Relaxed surfaces of La2CaO2 (I4/mmm)

Miller indices refer to the conventional cell with roughly a = 4.0 Å, c = 16.3 Å. A slab's termination, or an adsorbate's site, needn't be the most stable one. Unless it was free, the lattice is the bulk crystal's, which may come from another functional.

A (001) slab (2 Ca, 4 La and 4 O atoms, net moment 1.5 μB), relaxed in r2SCAN with the first 4 atoms held:
10
Lattice="4.161 0 0 0 4.161 0 0 0 29.9873" pbc="T T F"
O 2.081 0 12.216
O 0 2.081 12.216
La 0 0 13.374
Ca 2.081 2.081 16.613
Ca 0 0 7.868
La 2.081 2.081 11.055
La 0 0 19.919
O 2.081 0 21.118
O 0 2.081 21.118
La 2.081 2.081 22.238

A (107) slab (5 Ca, 10 La and 10 O atoms, net moment 0.1 μB), relaxed in r2SCAN:
25
Lattice="4.161 0 0 -2.0805 17.0122 0 0 0 25.318" pbc="T T F"
La 0 16.982 7.942
O 2.081 2.268 8.068
Ca 2.081 9.618 8.69
O 0 0.48 8.873
La 0 2.84 8.949
O 0 15.687 9.873
La 0 13.267 10.018
Ca 2.081 6.278 10.652
La 2.081 16.271 10.947
O 2.081 13.888 10.959
O 0 12.14 12.058
La 0 9.756 12.228
Ca 2.081 2.764 12.659
La 2.081 12.783 13.09
O 2.081 10.399 13.26
La 0 6.269 14.371
O 0 8.651 14.359
Ca 0 16.262 14.666
La 2.081 9.272 15.3
O 2.081 6.852 15.445
La 0 2.687 16.369
O 0 5.047 16.445
Ca 0 12.921 16.628
O 2.081 3.259 17.25
La 2.081 5.558 17.376

A (105) slab (4 Ca, 8 La and 8 O atoms, net moment 2.1 μB), relaxed in r2SCAN with the first 8 atoms held:
20
Lattice="4.161 0 0 -2.0805 13.6209 0 0 0 25.713" pbc="T T F"
O 2.081 2.838 11.178
La 2.081 0.502 11.636
La 0 3.586 12.062
O 0 1.249 12.521
Ca 2.081 7.265 13.192
O 0 13.281 13.864
La 0 10.945 14.323
La 0 0.408 14.748
Ca 2.081 13.448 8.138
O 2.081 5.963 8.604
La 2.081 3.656 8.971
La 0 6.684 9.333
O 0 4.386 9.772
Ca 2.081 10.39 10.621
O 2.081 11.686 15.277
Ca 2.081 4.196 15.616
O 0 10.094 16.587
La 0 7.784 16.984
La 2.081 10.793 17.415
O 2.081 8.514 17.745
